Relaxed structures: amorphous Si60Al40 oxynitride with 30% N

A learned potential made each cell by melting and quenching, and set its density. DFT then relaxed only the atoms.

A cell of the glass (Al13N15O35Si19), relaxed in r2SCAN:
82
Lattice="10.0232 0 0 0 10.0232 0 0 0 10.0232" pbc="T T T"
O 7.916 5.694 0.049
O 2.798 0.97 0.082
Si 7.301 2.087 0.126
O 0.805 4.014 0.057
O 2.257 8.542 0.316
Si 8.853 9.161 0.291
N 5.684 1.859 0.686
N 0.13 0.117 0.803
Al 4.459 3.226 0.768
N 7.555 0.14 0.94
Si 1.806 9.946 0.932
Si 5.798 0.161 0.996
O 5.287 4.904 1.008
N 8.591 2.624 1.116
O 8.997 7.753 1.079
Si 9.89 3.732 1.324
Si 8.423 6.286 1.443
Al 8.996 0.996 1.948
O 3.548 2.868 2.247
N 9.541 5.211 2.219
O 7.051 6.491 2.328
N 4.964 9.77 2.414
O 0.814 2.854 2.455
O 2.191 0.292 2.558
Si 5.643 5.721 2.559
Al 3.875 1.083 3.236
Si 2.225 3.341 3.161
N 4.576 6.859 3.31
O 5.78 4.409 3.465
Si 4.986 8.531 3.606
N 9.407 0.342 3.74
N 2.027 4.94 3.655
Si 0.391 5.655 3.676
O 0.249 7.274 3.754
Al 1.246 0.84 4.1
O 2.551 2.073 4.239
O 7.876 2.58 4.192
O 6.5 8.594 4.337
Al 6.283 3.194 4.539
Al 3.383 5.933 4.516
O 5.191 1.791 4.597
Al 9.8 8.678 4.607
Si 8.824 1.515 4.875
N 4.003 9.397 4.885
O 9.694 5.157 5.091
O 1.383 9.439 5.3
O 0.302 1.968 5.379
O 2.549 7.109 5.481
O 4.328 5.083 5.727
Si 6.927 8.095 5.808
Si 2.774 8.619 5.812
Al 4.909 0.665 5.906
O 6.518 6.562 6.023
N 8.61 8.469 6.084
O 8.024 1.128 6.292
O 6.462 3.796 6.3
Si 5.634 5.29 6.592
Si 9.9 5.001 6.705
Al 0.789 2.749 6.904
N 6.176 9.328 6.955
O 9.086 3.524 7.107
N 1.378 4.435 7.175
Al 7.506 2.906 7.506
O 9.146 6.209 7.499
Si 9.404 7.819 7.538
O 3.478 8.559 7.542
Si 7.755 9.989 7.532
N 4.324 1.043 7.67
O 0.952 8.039 7.731
O 1.687 1.655 7.841
Si 4.81 9.493 8.13
O 5.572 5.541 8.16
O 7.534 1.333 8.525
N 8.564 8.899 8.602
Si 3.054 1.715 8.676
Al 2.285 7.679 8.845
Al 2.005 4.575 8.903
O 6.948 3.462 9.11
O 2.697 6.088 9.178
O 3.414 3.27 9.253
Al 6.411 5.086 9.581
O 5.282 9.279 9.653

A cell of the glass (Al13N15O35Si19), relaxed in r2SCAN:
82
Lattice="10.0232 0 0 0 10.0232 0 0 0 10.0232" pbc="T T T"
O 9.042 2.239 0.027
O 6.716 3.567 0.033
O 0.378 9.687 0.133
Al 0.582 1.571 0.337
O 5.8 6.539 0.356
O 8.88 4.95 0.547
O 8.611 7.398 0.451
Al 1.576 8.409 0.586
Al 8.739 9.211 0.556
Si 8.219 3.443 0.721
O 4.234 2.244 0.852
O 0.999 6.729 0.949
Al 2.159 5.207 1.078
Si 9.444 6.251 1.332
Si 4.889 6.56 1.676
O 4.32 8.122 1.713
O 6.206 0.664 1.829
O 3.656 5.57 1.848
O 1.002 4.316 2.036
N 0.905 1.652 2.147
Si 4.884 1.581 2.187
O 1.981 8.99 2.24
O 8.422 9.427 2.212
N 8.492 3.167 2.44
Si 0.237 3.1 2.828
Si 1.907 0.611 2.927
N 3.654 0.58 2.858
O 9.275 6.503 2.899
Si 3.602 8.876 2.942
O 5.798 6.47 3.038
Si 7.137 9.959 2.975
N 5.623 2.71 3.232
Si 7.377 2.767 3.661
N 6.074 9.057 3.948
Si 5.464 7.513 4.231
N 7.659 1.044 4.291
O 1.555 0.18 4.398
O 0.371 3.1 4.418
N 3.777 7.913 4.384
Al 9.7 7.105 4.468
Si 5.364 3.133 4.886
N 6.967 3.743 4.999
O 8.816 8.572 4.953
Al 6.03 0.311 5.345
N 1.272 7.105 5.368
Si 8.592 0.094 5.546
O 6.103 6.872 5.603
O 4.155 3.964 5.676
N 4.907 1.662 5.761
Si 2.806 7.697 5.837
Al 1.591 0.441 6.079
N 8.883 6.15 6.075
Al 0.582 3.19 6.162
O 9.879 0.686 6.296
Al 7.654 7.641 6.345
Al 7.95 4.423 6.375
O 2.181 2.124 6.517
Si 3.789 2.629 6.645
O 1.321 4.687 6.583
Si 0.558 6.088 6.568
N 7.279 9.571 6.561
N 2.654 9.178 6.792
O 9.085 3.31 6.953
Al 5.435 6.114 7.148
N 3.646 6.676 7.105
O 6.331 4.496 7.551
O 6.847 7.029 7.892
O 0.965 6.759 8.024
Al 6.586 0.08 8.19
O 6.69 1.784 8.22
O 5.052 9.252 8.211
N 4.272 2.887 8.307
Si 3.465 9.262 8.275
Si 2.54 6.498 8.41
Si 6.024 3.178 8.592
O 3.063 0.497 9.226
O 2.771 8.027 9.293
O 2.71 5.314 9.439
Si 3.339 2.105 9.521
O 7.379 9.218 9.494
Al 7.026 7.425 9.57
O 1.818 2.58 9.658

A cell of the glass (Al13N15O35Si19), relaxed in r2SCAN:
82
Lattice="10.0232 0 0 0 10.0232 0 0 0 10.0232" pbc="T T T"
O 4.231 2.626 0.033
Si 3.74 4.236 0.213
Si 9.13 3.488 0.34
N 5.189 9.884 0.292
O 9.557 1.924 0.647
O 4.906 5.333 0.752
O 0.892 6.787 0.97
Al 1.548 8.477 1.045
O 8.849 9.412 0.983
N 2.673 4.305 1.482
Si 8.127 5.857 1.603
O 3.15 8.656 1.615
Al 0.973 4.951 1.768
Si 4.648 9.235 1.842
N 9.001 4.375 1.947
Si 5.283 6.138 2.1
O 6.744 5.484 2.4
N 5.564 7.813 2.354
Si 9.058 8.795 2.446
O 6.167 2.684 2.628
O 8.452 7.218 2.58
O 0.679 8.791 2.684
Si 3.06 4.356 3.105
N 4.587 0.353 3.231
Al 7.612 3.502 3.282
O 4.312 5.629 3.417
Si 5.053 2.059 3.575
O 3.718 2.985 3.621
Al 6.944 7.909 3.645
N 1.612 4.944 3.692
N 8.066 9.364 3.664
O 8.389 2.055 3.951
Al 1.541 8.405 4.238
O 3.388 8.105 4.388
Si 3.729 9.737 4.587
O 2.112 0.074 4.726
Si 8.226 0.681 4.687
O 7.071 4.42 4.711
O 0.982 2.582 4.829
Al 4.459 6.745 4.937
Si 0.963 4.175 5.085
O 5.462 2.076 5.16
O 9.483 4.75 5.243
O 6.2 7.308 5.189
O 0.522 7.468 5.157
O 9.562 0.35 5.782
Al 1.143 1.221 5.797
N 7.2 0.347 6.039
Si 8.084 4.405 5.95
O 4.453 9.966 6.002
Si 5.674 1.014 6.368
O 1.668 4.369 6.519
O 3.911 6.366 6.505
O 8.062 3.047 6.795
Al 0.355 7.598 6.838
Al 6.867 7.238 6.995
O 7.847 5.648 7.073
O 8.595 8.204 7.084
Si 8.466 9.859 7.064
O 1.537 8.813 7.283
O 1.621 1.348 7.47
O 6.011 8.556 7.896
N 5.73 1.584 7.977
Si 4.169 6.123 8.082
O 0.626 6.381 8.052
Al 7.525 2.223 8.24
Al 1.505 4.725 8.181
O 5.805 5.959 8.179
Si 1.895 10.007 8.285
O 3.607 0.091 8.549
N 8.63 0.669 8.498
N 3.259 4.88 8.755
Al 7.279 5.18 8.844
Si 4.809 8.842 8.92
O 3.877 7.526 8.968
Si 4.749 1.292 9.322
N 7.661 3.52 9.498
Al 9.924 6.197 9.62
N 0.431 4.398 9.742
N 1.085 9.758 9.774
Si 9.541 0.462 9.939
N 8.144 6.328 10.017

A cell of the glass (Al12N14O33Si18), relaxed in r2SCAN:
77
Lattice="9.8208 0 0 0 9.8208 0 0 0 9.8208" pbc="T T T"
N 9.762 6.975 0.037
Si 5.2 8.305 0.112
N 4.982 2.207 0.192
N 0.344 3.335 0.318
Si 6.608 5.819 0.648
O 2.076 8.533 0.674
Si 5.623 0.768 0.853
O 2.343 1.304 1.031
Al 1.575 6.901 1.005
N 5.486 7.002 1.123
Al 4.929 3.708 1.271
Si 8.978 7.444 1.399
N 4.418 9.359 1.359
Al 0.894 2.122 1.495
O 8.355 8.915 1.515
Si 2.702 9.65 1.63
O 6.443 4.485 1.811
O 7.89 6.271 1.81
O 6.726 1.057 2.002
Al 4.381 7.604 2.422
Si 8.117 0.342 2.517
O 2.835 6.756 2.519
O 0.361 7.19 2.474
N 9.397 1.421 2.569
O 3.821 3.609 2.612
Al 7.665 4.99 3.047
O 1.454 2.923 3.161
N 2.336 9.344 3.282
O 8.867 3.911 3.531
Al 1.66 7.641 3.55
Si 9.707 2.598 3.751
Si 2.925 3.215 3.888
O 5.111 7.929 3.912
O 7.94 9.5 3.994
O 7.168 5.705 4.522
O 3.494 1.762 4.641
Al 2.571 0.18 4.928
O 5.291 3.91 4.865
O 6.361 1.358 5.129
O 1.232 7.251 5.147
O 2.631 4.047 5.24
O 0.096 2.175 5.275
Si 7.312 0.123 5.414
Si 6.13 5.09 5.533
Si 5.226 8.011 5.456
Al 5.042 2.303 5.556
O 3.894 8.924 6.01
O 5.362 6.514 6.102
O 6.487 8.731 6.08
N 1.19 9.707 6.2
O 8.403 0.419 6.531
Si 0.033 1.104 6.512
Si 0.85 7.972 6.531
Al 3.241 3.882 6.875
O 6.448 4.611 7.064
O 9.292 7.38 7.183
N 4.578 2.632 7.285
O 3.786 5.408 7.505
N 2.115 7.635 7.639
Si 3.359 8.767 7.636
O 0.059 1.986 7.856
Al 5.661 6.019 7.971
N 9.739 4.786 8.161
O 3.288 0.333 8.341
O 2.371 3.327 8.374
Al 5.969 3.288 8.405
Si 8.979 6.371 8.493
Si 3.018 6.471 8.463
N 4.433 7.631 8.529
Si 9.152 3.2 8.708
Al 3.575 1.964 8.762
O 7.596 2.9 8.847
N 7.282 6.322 8.945
Si 1.299 4.386 9.197
O 5.39 4.745 9.499
O 6.194 9.539 9.514
N 2.349 5.614 9.742

A cell of the glass (Al12N14O33Si18), relaxed in r2SCAN:
77
Lattice="9.8208 0 0 0 9.8208 0 0 0 9.8208" pbc="T T T"
O 0.891 2.157 0.068
O 8.555 6.364 0.126
O 3.291 0.367 0.55
Al 1.693 9.353 0.769
O 6.987 2.156 0.908
O 2.143 7.628 0.964
O 0.04 4.468 1.14
O 5.931 9.068 1.091
Si 3.417 4.736 1.336
Si 0.702 3.083 1.357
Al 8.743 5.728 1.697
O 4.934 4.601 1.892
Al 2.976 1.391 2.025
N 2.38 3.177 2.041
O 1.412 0.495 2.233
O 9.251 2.271 2.274
Si 7.593 2.723 2.312
O 7.048 6.92 2.262
Si 6.892 8.589 2.273
O 8.328 9.305 2.283
Si 1.615 6.918 2.397
O 7.525 4.393 2.487
O 0.053 6.72 2.515
N 2.646 5.606 2.591
Al 6.081 5.54 2.792
Al 9.577 0.489 2.895
O 4.369 1.347 2.98
O 1.959 8.066 3.469
Si 2.422 4.22 3.586
N 7.004 1.844 3.685
N 5.981 9.043 3.754
Si 5.556 0.885 3.909
O 0.965 4.248 4.244
O 5.491 6.322 4.353
N 9.541 0.783 4.69
N 3.705 3.915 4.702
Si 6.115 7.841 4.95
Si 8.095 1.634 5.083
O 7.628 7.427 5.142
Si 1.881 7.695 5.053
O 3.035 6.703 5.382
O 4.853 1.26 5.536
Al 4.251 5.544 5.457
O 0.508 7.012 5.459
N 1.974 1.98 5.567
Al 0.583 3.21 5.551
N 8.51 3.158 5.657
O 2.073 9.162 5.685
Si 1.053 0.575 5.807
Si 3.526 2.59 5.791
Al 8.83 6.816 6.145
O 7.231 0.768 6.162
N 5.467 8.507 6.452
Si 5.809 0.364 6.807
Si 8.554 3.837 7.198
N 4.795 5.791 7.167
O 3.83 3.062 7.276
N 8.231 5.462 7.31
N 0.415 0.447 7.394
O 0.388 3.485 7.413
Si 5.213 7.305 7.697
O 8.847 7.866 7.717
O 1.573 7.713 8.169
Si 0.352 8.773 8.226
Al 4.387 4.402 8.278
Al 0.145 1.953 8.369
O 8.108 2.628 8.377
N 5.766 0.846 8.461
Si 7.996 6.623 8.539
O 6.526 7.242 8.64
O 4.175 8.03 8.825
O 5.795 3.637 8.972
Si 6.581 2.279 9.13
Al 2.728 6.915 9.196
N 3.25 5.185 9.56
Al 4.837 9.521 9.688
O 0.199 9.275 9.75

A cell of the glass (Al12N14O33Si18), relaxed in r2SCAN:
77
Lattice="9.8208 0 0 0 9.8208 0 0 0 9.8208" pbc="T T T"
O 3.552 0.449 0.153
Si 8.842 2.672 0.179
N 9.532 4.156 0.216
Al 9.594 5.964 0.219
Si 2.591 9.015 0.334
O 7.279 2.371 0.53
O 9.808 1.568 0.827
O 3.502 7.773 0.922
N 6.494 4.789 1.046
Al 7.641 8.514 1.196
N 8.57 6.912 1.33
O 1.334 9.3 1.302
Si 3.165 2.875 1.528
Si 6.417 3.114 1.723
O 4.793 2.799 1.781
Si 7.246 6.064 1.906
O 6.211 7.4 1.948
Si 0.914 0.941 2.001
O 7.633 0.112 2.143
O 2.35 4.172 2.095
O 2.361 1.656 2.289
Al 4.477 7.587 2.416
N 7.264 2.696 3.211
N 3.766 6.137 3.186
Si 2.293 5.248 3.301
O 0.755 5.913 3.29
N 0.041 0.957 3.45
Si 8.085 1.066 3.367
O 7.769 5.524 3.456
O 4.3 8.917 3.468
Si 9.219 6.242 4.126
O 8.929 7.817 4.406
Al 7.208 3.959 4.643
O 7.656 0.284 4.773
Si 4.077 5.767 4.833
N 2.674 4.713 4.863
Al 1.117 0.687 4.956
Si 3.973 8.796 5.046
N 5.66 5.006 5.482
O 9.091 5.43 5.519
Si 8.478 8.934 5.54
N 2.481 9.425 5.474
N 4.356 7.217 5.704
O 5.233 2.451 5.761
O 5.192 9.58 5.833
O 1.17 2.218 5.956
O 7.875 3.137 6.057
Al 2.105 3.724 6.244
N 9.774 9.64 6.395
Al 5.918 6.719 6.479
O 1.328 6.976 6.579
O 7.503 7.963 6.587
Si 5.268 1.086 6.662
Si 5.076 3.821 6.659
Al 1.612 8.617 6.88
Al 0.2 5.805 6.974
O 3.58 3.946 7.154
Al 0.253 1.415 7.296
O 6.686 1.159 7.446
Si 7.344 2.646 7.492
O 1.014 4.332 7.544
O 4.051 1.298 7.676
N 6.141 3.758 8.068
O 1.561 0.955 8.329
O 8.788 2.251 8.301
N 6.393 6.462 8.256
O 9.085 6.587 8.341
Si 7.696 7.511 8.255
O 2.367 8.248 8.678
Si 2.999 1.515 8.852
Si 5.852 5.104 9.19
Al 1.427 4.139 9.316
O 4.281 5.474 9.33
O 7.677 8.738 9.268
Al 3.059 6.656 9.378
N 2.748 2.939 9.696
O 1.554 5.889 9.737
